Relaxed surfaces of BaNiO3 (P63/mmc)

Miller indices refer to the conventional cell with roughly a = 5.6 Å, c = 4.8 Å. A slab's termination, or an adsorbate's site, needn't be the most stable one. Unless it was free, the lattice is the bulk crystal's, which may come from another functional.

A (10-12) slab (10 Ba, 10 Ni and 30 O atoms), relaxed in r2SCAN+U:
50
Lattice="5.6504 0 0 0 10.8913 0 0 0 25.9055" pbc="T T F"
O 0.717 10.656 7.565
O 4.934 10.656 7.565
O 2.825 4.893 8.112
Ni 0 1.098 8.587
Ba 0 4.471 8.6
Ni 2.825 6.507 8.653
O 2.825 8.349 9.101
Ba 0 8.703 9.283
O 1.231 2.237 9.433
O 4.42 2.237 9.433
O 1.514 6.417 9.989
O 4.136 6.417 9.989
O 0 0.24 10.446
Ba 2.825 0.247 10.503
Ni 0 2.07 10.806
Ni 2.825 7.562 10.778
O 0 3.91 11.246
Ba 2.825 4.098 11.182
O 1.588 8.722 11.565
O 4.063 8.722 11.565
O 1.259 1.976 12.217
O 4.391 1.976 12.217
O 2.825 6.771 12.498
Ba 0 6.589 12.628
Ni 0 3.146 12.953
Ni 2.825 8.591 12.953
Ba 0 10.594 13.278
O 2.825 10.412 13.407
O 1.259 4.316 13.688
O 4.391 4.316 13.688
O 1.588 8.46 14.341
O 4.063 8.46 14.341
Ba 2.825 2.193 14.723
O 0 2.382 14.659
Ni 0 4.221 15.099
Ni 2.825 9.62 15.128
Ba 2.825 6.044 15.402
O 0 6.052 15.46
O 1.514 10.766 15.916
O 4.136 10.766 15.916
O 1.231 4.055 16.472
O 4.42 4.055 16.472
Ba 0 8.48 16.623
O 2.825 8.833 16.805
Ba 0 1.82 17.305
Ni 0 5.194 17.319
Ni 2.825 10.676 17.253
O 2.825 1.398 17.793
O 0.717 6.527 18.341
O 4.934 6.527 18.341

A (20-21) slab (10 Ba, 10 Ni and 30 O atoms), relaxed in r2SCAN+U with the first 20 atoms held:
50
Lattice="5.6504 0 0 2.8252 10.738 0 0 0 26.6031" pbc="T T F"
Ni 2.825 6.278 11.262
O 2.825 4.56 11.997
Ba 5.65 4.471 12.169
O 4.07 9.796 12.256
O 7.231 9.796 12.256
O 4.07 7.014 12.446
O 7.231 7.014 12.446
Ni 2.825 8.405 12.351
Ba 2.825 1.601 12.532
O 5.65 1.513 12.705
Ni 2.825 10.532 13.44
O 2.825 8.814 14.175
Ba 5.65 8.725 14.347
O 1.245 3.312 14.434
O 4.406 3.312 14.434
Ni 5.65 1.921 14.529
O 1.245 0.53 14.624
O 4.406 0.53 14.624
Ba 2.825 5.855 14.71
O 5.65 5.767 14.883
O 4.935 8.967 7.819
O 6.366 8.967 7.819
Ni 5.65 10.653 7.938
O 1.572 1.258 7.958
O 4.078 1.258 7.958
Ba 5.65 3.571 8.256
O 2.825 3.673 8.391
Ni 2.825 1.99 9.101
O 2.825 0.154 9.764
Ba 5.65 0.138 9.962
O 1.568 5.513 10.102
O 4.083 5.513 10.102
Ni 2.825 4.14 10.175
Ba 5.65 7.868 10.242
O 1.565 2.729 10.294
O 4.085 2.729 10.294
O 2.825 8.025 10.556
Ni 5.65 4.061 15.657
Ba 2.825 2.06 16.348
O 5.65 2.296 16.354
O 4.304 7.6 16.621
O 6.997 7.6 16.621
Ba 2.825 9.912 16.627
Ni 5.65 6.256 16.742
O 4.399 4.818 16.82
O 6.902 4.818 16.82
O 5.65 10.175 17.223
Ni 5.65 8.471 17.784
Ba 2.825 6.208 18.331
O 5.65 6.785 18.548

A (10-11) slab (6 Ba, 6 Ni and 18 O atoms), relaxed in r2SCAN+U with the first 12 atoms held:
30
Lattice="5.6504 0 0 2.8252 6.84 0 0 0 26.0571" pbc="T T F"
O 4.406 3.66 11.319
O 6.895 3.66 11.319
Ni 5.65 5.009 11.672
O 4.406 6.358 12.024
O 6.895 6.358 12.024
Ba 5.65 1.84 13.096
O 2.825 1.701 13.232
Ni 5.65 6.678 13.381
O 5.65 4.815 13.531
Ba 2.825 4.677 13.666
O 1.581 0.159 14.738
O 4.07 0.159 14.738
O 0.27 0.177 7.65
Ni 5.675 1.715 8.203
O 4.43 3.026 8.602
O 6.857 3.036 8.596
Ba 2.845 5.115 9.42
O 5.652 5.21 9.84
Ni 5.645 3.357 9.947
O 5.648 1.428 9.993
Ba 2.816 1.397 10.35
Ni 2.816 1.501 15.122
O 4.105 2.811 15.378
O 1.597 2.85 15.566
Ba 5.729 5.006 16.367
O 2.952 4.988 16.673
Ni 3.134 3.204 16.831
Ba 5.68 0.998 16.922
O 2.919 1.272 16.954
O 4.548 3.236 17.879

A (30-31) slab (14 Ba, 14 Ni and 42 O atoms), relaxed in r2SCAN+U with the first 29 atoms held:
70
Lattice="5.6504 0 0 2.8252 15.1494 0 0 0 27.3777" pbc="T T F"
O 2.825 1.347 11.576
O 1.581 3.841 11.667
O 4.07 3.841 11.667
Ba 5.65 1.285 11.759
Ni 2.825 7.465 12.145
Ba 5.65 13.646 12.531
O 4.07 11.09 12.623
O 7.231 11.09 12.623
O 2.825 13.583 12.715
Ni 2.825 9.727 12.917
O 2.825 5.87 13.119
O 1.581 8.364 13.211
O 4.07 8.364 13.211
Ba 5.65 5.808 13.303
Ni 2.825 11.988 13.689
Ba 2.825 3.019 14.075
O 1.245 0.463 14.167
O 4.406 0.463 14.167
O 5.65 2.957 14.258
Ni 2.825 14.25 14.461
O 2.825 10.393 14.663
Ba 5.65 10.331 14.847
O 4.07 12.887 14.755
O 7.231 12.887 14.755
Ni 5.65 1.362 15.233
Ba 2.825 7.542 15.618
O 1.245 4.986 15.71
O 4.406 4.986 15.71
O 5.65 7.48 15.802
O 5.65 14.963 8.095
Ba 5.65 0.403 8.227
Ni 5.65 13.405 9.098
O 1.566 2.013 9.523
O 4.084 2.013 9.523
O 2.825 4.526 9.633
Ba 5.65 4.671 9.711
Ni 2.825 0.599 9.809
O 5.65 11.798 9.889
O 4.306 14.433 10.119
O 6.995 14.433 10.119
Ba 2.825 12.126 10.446
Ni 2.825 2.923 10.57
O 1.562 6.561 11.091
O 4.089 6.561 11.091
Ba 5.65 9.263 11.121
O 2.825 9.097 11.173
Ni 2.825 5.212 11.355
Ni 5.65 3.616 16.022
O 2.825 14.882 16.182
O 1.266 2.27 16.277
O 4.385 2.27 16.277
Ba 5.65 15.045 16.453
Ni 5.65 5.893 16.799
O 4.391 9.539 17.225
O 6.91 9.539 17.225
Ba 2.825 12.141 17.174
O 5.65 12.16 17.375
Ni 5.65 8.159 17.547
O 5.65 4.302 17.737
Ba 2.825 4.301 17.767
O 4.389 6.808 17.829
O 6.912 6.808 17.829
Ni 5.65 10.443 18.301
O 4.934 14.35 19.026
O 6.366 14.35 19.026
O 5.65 8.878 19.248
Ni 5.65 12.665 19.152
Ba 2.825 8.994 19.332
O 4.398 11.331 19.326
O 6.903 11.331 19.326

A (11-21) slab (10 Ba, 10 Ni and 30 O atoms), relaxed in r2SCAN+U with the first 16 atoms held:
50
Lattice="7.4005 0 0 0.9292 7.3419 0 0 0 27.9602" pbc="T T F"
Ni 7.716 6.801 12.156
O 5.994 6.241 12.619
O 6.608 1.217 12.764
Ba 3.244 5.034 12.764
O 1.701 2.457 12.909
Ni 0.929 0.819 13.372
O 1.087 6.523 13.835
O 2.651 0.421 13.98
Ba 6.944 3.946 13.98
O 4.194 2.739 14.125
Ni 2.472 2.179 14.588
O 0.751 1.619 15.051
Ba 5.401 0.412 15.196
O 2.294 3.937 15.196
O 4.787 5.177 15.341
Ni 4.015 3.539 15.804
O 3.663 4.253 8.077
Ba 5.365 7.246 8.317
Ni 2.784 2.714 8.539
O 2.11 1.031 8.692
O 5.061 2.202 9.217
O 6.352 4.685 9.228
Ba 1.942 5.934 9.347
Ni 4.634 3.966 9.649
O 2.891 3.438 10.206
Ba 7.536 2.366 10.33
O 4.429 5.82 10.308
O 6.958 7.081 10.453
Ni 6.159 5.428 10.912
O 5.425 3.802 11.396
O 7.898 5.048 11.533
O 1.113 0.02 11.691
Ba 3.948 1.342 11.654
O 3.239 1.896 16.282
Ba 2.712 6.668 16.448
O 5.735 3.154 16.457
O 7.26 5.515 16.567
Ni 5.54 4.94 17.051
O 3.819 4.313 17.469
Ba 1.058 3.298 17.627
O 5.385 6.737 17.616
O 7.063 0.691 17.829
Ni 7.101 6.309 18.264
Ba 4.713 1.925 18.74
O 6.338 4.694 18.678
O 1.434 5.929 18.777
O 2.051 1.239 19.287
Ni 0.427 0.281 19.415
O 7.074 7.242 19.877
O 1.003 1.921 20.002

A (21-32) slab (14 Ba, 14 Ni and 42 O atoms), relaxed in r2SCAN+U:
70
Lattice="7.4005 0 0 1.2279 12.2082 0 0 0 26.4678" pbc="T T F"
O 0.746 2.644 8.181
O 6.853 4.916 8.556
O 8.57 11.942 8.666
O 2.984 8.967 8.825
Ni 1.165 4.185 8.91
Ba 3.883 6.292 8.897
Ni 1.843 10.248 8.904
Ba 5.688 2.57 9.099
O 2.929 3.787 9.19
O 7.562 9.911 9.396
O 1.399 5.95 9.77
Ba 1.903 1.325 10.043
O 6.015 12.194 9.961
O 6.234 7.151 10.191
Ni 7.067 5.482 10.28
Ni 7.727 11.538 10.264
O 0.425 3.776 10.494
O 2.111 10.828 10.572
Ba 4.822 9.748 10.683
O 5.335 4.949 10.838
O 6.69 0.958 11.182
O 3.794 7.179 11.439
Ba 1.074 8.274 11.462
O 4.16 2.143 11.64
Ni 4.959 0.456 11.752
Ni 5.533 6.537 11.785
O 6.973 10.975 11.893
Ba 2.609 4.646 11.986
O 7.249 5.929 12.126
O 4.469 12.139 12.275
O 5.714 8.152 12.715
O 1.644 2.146 12.899
Ba 6.293 3.421 13.006
O 3.236 9.336 13.073
Ni 3.385 1.53 13.234
Ni 3.999 7.635 13.234
O 4.762 5.933 13.395
Ba 1.705 11.848 13.461
O 5.126 0.915 13.569
O 2.284 7.117 13.753
O 3.529 3.13 14.193
O 8.15 9.34 14.342
Ba 5.389 10.623 14.482
O 1.025 4.294 14.575
Ni 1.811 2.605 14.716
Ni 2.465 8.732 14.683
O 2.61 0.917 14.828
Ba 6.924 6.995 15.006
O 4.204 8.09 15.029
O 7.481 2.103 15.286
O 2.663 10.32 15.63
Ba 3.176 5.521 15.785
O 5.886 4.441 15.896
O 7.573 11.493 15.974
Ni 7.672 3.731 16.204
Ni 8.331 9.787 16.188
O 1.764 8.118 16.277
Ba 4.867 1.736 16.425
O 1.983 3.075 16.507
O 6.599 9.319 16.698
O 7.837 5.358 17.072
O 5.069 11.482 17.278
Ba 1.082 0.491 17.368
Ni 6.155 5.021 17.564
O 5.014 6.302 17.643
Ba 4.115 8.977 17.571
Ni 6.832 11.084 17.558
O 6.829 3.327 17.801
O 1.145 10.353 17.911
O 6.024 0.417 18.287

A (11-22) slab (12 Ba, 12 Ni and 36 O atoms), relaxed in r2SCAN+U with the first 24 atoms held:
60
Lattice="7.4005 0 0 0 9.7868 0 0 0 26.7469" pbc="T T F"
Ba 0.158 1.631 11.549
Ba 3.858 3.262 11.549
O 0.158 6.331 11.549
O 3.858 8.35 11.549
O 2.908 0.719 12.353
O 6.608 4.175 12.353
Ni 4.629 0 12.461
Ni 0.929 4.893 12.461
O 2.651 5.612 12.57
O 6.351 9.068 12.57
O 5.401 1.437 13.373
O 1.701 3.456 13.373
Ba 5.401 6.525 13.373
Ba 1.701 8.156 13.373
O 0.751 5.612 14.177
O 4.451 9.068 14.177
Ni 6.173 0 14.286
Ni 2.472 4.893 14.286
O 0.494 0.719 14.394
O 4.194 4.175 14.394
Ba 3.244 1.631 15.198
Ba 6.944 3.262 15.198
O 3.244 6.331 15.198
O 6.944 8.35 15.198
O 0.848 8.226 8.174
Ba 1.074 3.135 8.295
O 3.499 4.561 8.453
O 7.384 0.85 8.761
Ni 5.143 4.779 8.838
O 6.865 5.491 8.825
Ni 1.501 9.695 8.872
O 3.285 9.022 8.96
Ba 5.966 8.474 9.409
O 2.379 1.475 9.706
O 6.014 3.463 9.692
Ba 2.254 6.668 9.749
O 5.025 5.621 10.415
Ni 3.131 0.038 10.615
Ni 6.777 4.913 10.613
O 1.388 9.137 10.566
O 1.084 4.189 10.716
O 4.84 0.733 10.792
O 6.018 0.704 16.031
O 2.261 4.161 15.955
Ni 3.971 4.855 16.132
Ni 0.325 9.768 16.134
O 5.714 5.543 16.181
O 2.077 9.06 16.332
O 4.723 3.418 17.041
Ba 4.848 8.013 16.997
O 1.088 1.431 17.055
Ba 1.136 6.206 17.338
O 3.817 5.658 17.786
Ni 1.959 0.115 17.909
Ni 5.601 4.986 17.875
O 0.236 9.189 17.922
O 7.118 4.043 17.986
O 3.603 0.332 18.294
Ba 6.028 1.759 18.452
O 6.254 6.454 18.573

A (11-22) slab (12 Ba, 12 Ni and 36 O atoms), relaxed in r2SCAN+U with the first 30 atoms held:
60
Lattice="7.4005 0 0 0 9.7868 0 0 0 27.7676" pbc="T T F"
O 5.065 5.612 11.549
O 1.364 9.068 11.549
Ni 3.086 0 11.657
Ni 6.787 4.893 11.657
O 4.808 0.719 11.766
O 1.108 4.175 11.766
Ba 0.158 1.631 12.57
Ba 3.858 3.262 12.57
O 0.158 6.331 12.57
O 3.858 8.35 12.57
O 2.908 0.719 13.373
O 6.608 4.175 13.373
Ni 4.629 0 13.482
Ni 0.929 4.893 13.482
O 2.651 5.612 13.59
O 6.351 9.068 13.59
O 5.401 1.437 14.394
O 1.701 3.456 14.394
Ba 5.401 6.525 14.394
Ba 1.701 8.156 14.394
O 0.751 5.612 15.198
O 4.451 9.068 15.198
Ni 6.173 0 15.306
Ni 2.472 4.893 15.306
O 0.494 0.719 15.415
O 4.194 4.175 15.415
Ba 3.244 1.631 16.219
Ba 6.944 3.262 16.219
O 3.244 6.331 16.219
O 6.944 8.35 16.219
O 2.743 3.439 7.323
Ni 3.79 4.576 7.999
O 5.507 4.033 8.181
O 4.431 6.142 8.809
Ba 0.834 3.253 9.133
Ba 4.693 1.562 9.199
O 7.257 0.672 9.572
O 3.532 4.074 9.722
Ni 1.5 0.048 9.827
Ni 5.278 4.864 9.82
O 3.214 9.094 9.906
O 6.979 5.601 9.952
O 2.387 1.516 10.699
O 6.039 3.422 10.783
Ba 2.558 6.555 10.934
Ba 6.161 8.13 10.948
O 6.02 0.702 16.99
O 2.315 4.19 16.995
Ni 4.161 4.814 17.078
O 5.72 5.705 17.148
O 2.011 8.952 17.085
Ni 0.325 9.759 17.138
O 4.773 3.384 17.798
Ba 1.01 6.476 17.88
O 1.182 1.26 18.08
Ba 4.912 8.265 18.141
O 3.503 0.53 18.735
O 0.2 8.906 18.765
Ni 2.03 9.445 18.792
O 2.611 7.883 19.354

A (11-22) slab (12 Ba, 12 Ni and 36 O atoms), relaxed in r2SCAN+U with the first 30 atoms held:
60
Lattice="7.4005 0 0 0 9.7868 0 0 0 27.7676" pbc="T T F"
O 5.065 5.612 11.549
O 1.364 9.068 11.549
Ni 3.086 0 11.657
Ni 6.787 4.893 11.657
O 4.808 0.719 11.766
O 1.108 4.175 11.766
Ba 0.158 1.631 12.57
Ba 3.858 3.262 12.57
O 0.158 6.331 12.57
O 3.858 8.35 12.57
O 2.908 0.719 13.373
O 6.608 4.175 13.373
Ni 4.629 0 13.482
Ni 0.929 4.893 13.482
O 2.651 5.612 13.59
O 6.351 9.068 13.59
O 5.401 1.437 14.394
O 1.701 3.456 14.394
Ba 5.401 6.525 14.394
Ba 1.701 8.156 14.394
O 0.751 5.612 15.198
O 4.451 9.068 15.198
Ni 6.173 0 15.306
Ni 2.472 4.893 15.306
O 0.494 0.719 15.415
O 4.194 4.175 15.415
Ba 3.244 1.631 16.219
Ba 6.944 3.262 16.219
O 3.244 6.331 16.219
O 6.944 8.35 16.219
O 2.827 3.29 7.389
Ni 3.787 4.536 8.022
O 5.518 4.012 8.192
O 4.418 6.127 8.802
Ba 0.823 3.254 9.126
Ba 4.661 1.57 9.17
O 7.26 0.664 9.562
Ni 1.496 0.045 9.831
O 3.535 4.078 9.76
Ni 5.278 4.86 9.822
O 3.21 9.091 9.907
O 6.983 5.602 9.952
O 2.373 1.505 10.7
O 6.044 3.42 10.789
Ba 2.558 6.545 10.929
Ba 6.15 8.125 10.941
O 6.018 0.703 16.989
O 2.317 4.19 16.997
Ni 4.163 4.816 17.076
O 5.722 5.705 17.145
O 2.008 8.957 17.085
Ni 0.321 9.759 17.138
O 4.775 3.39 17.798
Ba 1.011 6.484 17.877
O 1.174 1.263 18.076
Ba 4.914 8.271 18.145
O 3.518 0.531 18.736
O 0.196 8.908 18.766
Ni 2.03 9.464 18.788
O 2.607 7.906 19.365

A (11-21) slab (20 Ba, 20 Ni and 60 O atoms), relaxed in r2SCAN+U:
100
Lattice="9.7868 0 0 0 11.1035 0 0 0 27.9602" pbc="T T F"
O 0.768 5.79 8.018
Ba 6.509 8.277 8.094
O 6.525 2.246 8.202
O 5.731 10.782 8.204
O 9.072 8.953 8.384
Ni 9.744 7.342 8.463
Ni 5.055 1.436 8.723
O 8.359 6.358 8.967
Ba 8.222 0.602 9.053
O 3.538 0.315 9.235
O 4.276 3.003 9.175
O 9.086 3.577 9.204
Ba 3.256 5.385 9.228
O 4.186 8.689 9.3
Ni 9.771 5.214 9.617
Ni 4.91 10.36 9.799
O 0.702 7.008 10.04
O 5.655 0.892 10.327
Ba 6.568 3.825 10.311
O 1.376 4.213 10.303
Ba 1.724 9.625 10.317
O 0.687 1.44 10.399
O 6.343 9.247 10.44
O 5.579 6.559 10.469
Ni 9.769 3.118 10.848
Ni 4.86 8.239 10.97
O 9.038 4.808 11.297
Ba 3.215 1.919 11.411
O 8.339 2.066 11.428
O 4.152 9.886 11.478
O 3.422 7.182 11.551
Ba 8.121 7.395 11.622
O 9.053 10.447 11.564
O 4.137 4.521 11.766
Ni 9.759 1.016 12.05
Ni 4.86 6.179 12.188
O 0.684 2.678 12.55
O 1.402 11.069 12.647
O 5.568 7.831 12.655
O 6.299 5.161 12.83
Ba 1.588 5.337 12.842
O 0.69 8.359 12.821
Ba 6.495 10.858 12.808
O 5.583 2.474 13.023
Ni 9.754 10.037 13.259
Ni 4.867 4.137 13.452
O 9.032 0.591 13.723
O 4.147 5.818 13.876
O 8.323 9 13.879
Ba 8.128 3.284 14.007
Ba 3.234 8.837 13.953
O 3.43 3.121 14.081
O 9.041 6.303 14.084
O 4.139 0.426 14.238
Ni 9.76 7.984 14.508
Ni 4.861 2.083 14.701
O 0.69 9.646 14.937
O 5.584 3.762 15.14
Ba 6.481 6.784 15.118
O 1.406 6.96 15.13
Ba 1.601 1.263 15.152
O 6.296 1.052 15.313
O 0.675 4.29 15.305
O 5.577 9.443 15.41
Ni 9.753 5.942 15.772
Ni 4.866 0.002 15.911
O 9.03 7.6 16.194
Ba 3.228 4.726 16.338
O 4.159 1.674 16.396
O 8.315 4.939 16.409
O 9.045 2.235 16.482
O 3.446 10.055 16.532
Ba 8.109 10.202 16.549
O 4.145 7.313 16.664
Ni 9.753 3.882 16.99
Ni 4.876 9.002 17.112
O 1.45 2.874 17.52
O 0.686 5.562 17.491
O 0.761 0.125 17.633
Ba 6.618 2.496 17.643
Ba 1.675 8.296 17.649
O 5.58 10.681 17.562
O 6.269 7.908 17.657
O 5.596 5.113 17.92
Ni 0.017 1.761 18.161
Ni 4.878 6.906 18.343
O 8.431 0.702 18.725
O 9.079 3.432 18.66
Ba 8.149 6.736 18.732
O 4.193 8.544 18.756
O 9.169 9.118 18.785
Ba 3.329 0.415 18.907
O 3.465 5.763 18.993
Ni 0.161 10.685 19.237
Ni 4.851 4.779 19.497
O 4.178 3.167 19.576
O 0.838 1.339 19.756
O 1.631 9.875 19.759
Ba 1.615 3.844 19.866
O 5.661 6.331 19.943

A (30-31) slab (28 Ba, 28 Ni and 84 O atoms), relaxed in r2SCAN+U:
140
Lattice="11.3008 0 0 2.8252 15.1494 0 0 0 26.6059" pbc="T T F"
Ni 2.829 14.442 8.237
O 1.19 3.266 8.349
O 10.064 3.281 8.333
O 3.445 12.884 8.253
O 11.288 5.785 8.428
Ba 2.83 5.949 8.462
Ba 8.442 5.899 8.451
O 10.078 0.507 8.593
Ni 11.277 1.934 8.58
O 4.394 3.659 8.554
O 6.849 3.652 8.554
O 5.633 6.148 8.565
O 1.171 0.518 8.749
O 8.438 12.835 8.768
Ni 5.616 2.25 8.923
Ba 10.674 13.829 9.043
Ba 6.082 13.731 9.077
O 4.37 1.001 9.187
O 6.872 1.005 9.198
Ni 11.278 4.216 9.361
Ni 5.625 4.594 9.547
O 12.571 7.84 9.829
O 10.053 7.87 9.836
Ba 8.505 10.533 9.796
Ba 2.906 10.687 9.84
O 11.345 10.434 9.872
O 6.908 8.241 9.965
O 4.394 8.279 9.969
O 5.69 10.817 10.023
Ni 11.298 6.515 10.13
O 11.268 2.495 10.289
Ni 5.638 6.907 10.257
O 1.234 5.115 10.443
O 10.035 5.133 10.445
Ba 2.794 2.741 10.55
Ba 8.469 2.704 10.539
O 5.621 2.976 10.56
O 6.887 5.543 10.599
O 4.37 5.555 10.601
Ni 11.33 8.819 10.831
Ni 5.668 9.194 10.98
O 12.575 12.513 11.311
O 10.093 12.49 11.352
Ba 2.828 15.145 11.446
Ba 5.608 0.21 11.489
O 4.43 12.854 11.471
O 6.908 12.883 11.532
O 11.321 15 11.476
O 2.798 0.196 11.633
Ni 11.345 11.117 11.598
Ni 5.676 11.481 11.759
O 11.311 7.241 11.873
O 12.59 9.747 11.886
O 10.101 9.756 11.903
O 5.649 7.623 12.006
O 4.421 10.13 12.037
O 6.919 10.118 12.053
Ba 2.83 7.404 12.188
Ba 8.47 7.358 12.166
Ni 11.334 13.379 12.422
Ni 5.64 13.734 12.588
O 7.264 1.862 12.937
O 9.752 1.872 12.95
Ba 11.287 4.647 12.937
Ba 5.619 4.656 12.977
O 1.55 2.233 13.096
O 4.036 2.234 13.097
O 8.473 4.38 13.083
Ni 8.506 0.5 13.228
O 2.779 4.736 13.246
Ni 2.795 0.861 13.378
O 11.347 11.775 13.359
O 5.653 12.132 13.523
O 10.09 14.277 13.509
O 12.576 14.279 13.51
Ba 8.507 11.855 13.629
Ba 2.839 11.864 13.669
O 4.374 14.639 13.656
O 6.862 14.649 13.669
Ni 8.486 2.777 14.018
Ni 2.792 3.133 14.184
Ba 11.296 9.107 14.418
Ba 5.656 9.153 14.44
O 7.207 6.393 14.553
O 9.705 6.381 14.568
O 8.477 8.888 14.6
O 1.536 6.764 14.72
O 4.025 6.755 14.703
O 2.815 9.27 14.733
Ni 8.45 5.03 14.847
O 8.502 1.166 14.972
Ni 2.781 5.394 15.008
Ba 5.693 1.151 15.117
O 2.805 1.511 15.13
O 7.218 3.628 15.074
O 9.696 3.657 15.135
Ba 11.298 1.366 15.16
O 1.551 3.998 15.295
O 4.033 4.021 15.254
Ni 8.459 7.317 15.626
Ni 2.796 7.692 15.775
O 7.239 10.968 16.007
O 9.756 10.956 16.005
O 8.506 13.535 16.046
Ba 5.657 13.808 16.067
Ba 11.332 13.77 16.056
O 4.091 11.378 16.161
O 12.892 11.396 16.163
Ni 8.488 9.604 16.349
O 2.858 14.016 16.317
Ni 2.829 9.996 16.476
O 8.436 5.695 16.583
O 9.732 8.232 16.637
O 7.218 8.27 16.641
O 2.781 6.077 16.734
Ba 11.22 5.824 16.766
Ba 5.622 5.979 16.81
O 4.073 8.642 16.77
O 12.855 8.671 16.777
Ni 8.501 11.917 17.059
Ni 2.848 12.295 17.245
O 4.429 0.357 17.408
O 6.931 0.361 17.419
Ba 8.044 2.781 17.529
Ba 3.452 2.682 17.563
Ni 8.51 14.261 17.682
O 5.688 3.677 17.838
O 10.13 0.844 17.857
O 1.222 0.855 18.013
O 8.493 10.364 18.041
Ni 2.849 14.577 18.026
Ba 11.296 10.562 18.144
O 7.277 12.86 18.052
O 9.732 12.852 18.052
Ba 5.684 10.613 18.155
O 2.838 10.726 18.177
O 4.062 13.23 18.272
O 12.936 13.245 18.257
Ni 11.297 2.069 18.369
O 10.681 3.627 18.353
